Relaxed crystal structures

Pd3PtPb2Bi2 (Cm), relaxed in r2SCAN:
{"group": "Cm", "cell": {"a": 7.325, "b": 8.638, "c": 5.654, "beta": 108.37}, "sites": [["Pd", "2a", 0, 0, 0], ["Pd", "4b", 0.1452, 0.2413, 0.3563], ["Pt", "2a", 0.5972, 0, 0.0165], ["Pb", "2a", 0.4332, 0, 0.4741], ["Pb", "2a", 0.9157, 0, 0.4717], ["Bi", "4b", 0.2751, 0.2226, 0.9067]]}

Mg5PbBi2 (R-3m), relaxed in r2SCAN:
{"group": "R-3m", "cell": {"a": 4.731, "c": 34.004}, "sites": [["Mg", "3a", 0, 0, 0], ["Mg", "6c", 0, 0, 0.1965], ["Mg", "6c", 0, 0, 0.413], ["Pb", "3b", 0, 0, 0.5], ["Bi", "6c", 0, 0, 0.2847]]}

Mg5PbBi2 (P-3m1), relaxed in r2SCAN:
{"group": "P-3m1", "cell": {"a": 4.711, "c": 11.7}, "sites": [["Mg", "1a", 0, 0, 0], ["Mg", "2c", 0, 0, 0.2523], ["Mg", "2d", "1/3", "2/3", 0.409], ["Pb", "1b", 0, 0, 0.5], ["Bi", "2d", "1/3", "2/3", 0.1481]]}

Mg5PbBi2 (R3m), relaxed in r2SCAN:
{"group": "R3m", "cell": {"a": 4.753, "c": 34.663}, "sites": [["Mg", "3a", 0, 0, 0], ["Mg", "3a", 0, 0, 0.3939], ["Mg", "3a", 0, 0, 0.7849], ["Mg", "3a", 0, 0, 0.5823], ["Mg", "3a", 0, 0, 0.1908], ["Pb", "3a", 0, 0, 0.7023], ["Bi", "3a", 0, 0, 0.489], ["Bi", "3a", 0, 0, 0.2737]]}

Mg4PbBi (P4/mmm), relaxed in r2SCAN:
{"group": "P4/mmm", "cell": {"a": 4.881, "c": 7.05}, "sites": [["Pb", "1a", 0, 0, 0], ["Bi", "1d", 0.5, 0.5, 0.5], ["Mg", "4i", 0, 0.5, 0.2384]]}

LiMg3PbBi (Pmm2), relaxed in r2SCAN:
{"group": "Pmm2", "cell": {"a": 4.796, "b": 4.826, "c": 6.844}, "sites": [["Pb", "1a", 0, 0, 0], ["Bi", "1d", 0.5, 0.5, 0.4967], ["Li", "1b", 0, 0.5, 0.2389], ["Mg", "1b", 0, 0.5, 0.7614], ["Mg", "1c", 0.5, 0, 0.2373], ["Mg", "1c", 0.5, 0, 0.7591]]}

Mg4CdPbBi2 (R3m), relaxed in r2SCAN:
{"group": "R3m", "cell": {"a": 4.744, "c": 34.119}, "sites": [["Mg", "3a", 0, 0, 0], ["Cd", "3a", 0, 0, 0.1983], ["Mg", "3a", 0, 0, 0.8035], ["Mg", "3a", 0, 0, 0.4126], ["Mg", "3a", 0, 0, 0.5865], ["Pb", "3a", 0, 0, 0.4992], ["Bi", "3a", 0, 0, 0.2868], ["Bi", "3a", 0, 0, 0.7158]]}

Mg3PbBi (P3m1), relaxed in r2SCAN:
{"group": "P3m1", "cell": {"a": 4.635, "c": 7.449}, "sites": [["Mg", "1a", 0, 0, 0], ["Mg", "1b", "1/3", "2/3", 0.6174], ["Mg", "1c", "2/3", "1/3", 0.3661], ["Pb", "1b", "1/3", "2/3", 0.2081], ["Bi", "1c", "2/3", "1/3", 0.7738]]}

Mg4ZnPbBi2 (R3m), relaxed in r2SCAN:
{"group": "R3m", "cell": {"a": 4.674, "c": 33.728}, "sites": [["Mg", "3a", 0, 0, 0], ["Zn", "3a", 0, 0, 0.1984], ["Mg", "3a", 0, 0, 0.8057], ["Mg", "3a", 0, 0, 0.4146], ["Mg", "3a", 0, 0, 0.5869], ["Pb", "3a", 0, 0, 0.5025], ["Bi", "3a", 0, 0, 0.285], ["Bi", "3a", 0, 0, 0.7166]]}

Mg5PbBi2 (I-4m2), relaxed in r2SCAN:
{"group": "I-4m2", "cell": {"a": 4.794, "c": 20.549}, "sites": [["Pb", "2a", 0, 0, 0], ["Bi", "4e", 0, 0, 0.3328], ["Mg", "2c", 0, 0.5, 0.25], ["Mg", "4f", 0, 0.5, 0.0799], ["Mg", "4f", 0, 0.5, 0.9131]]}
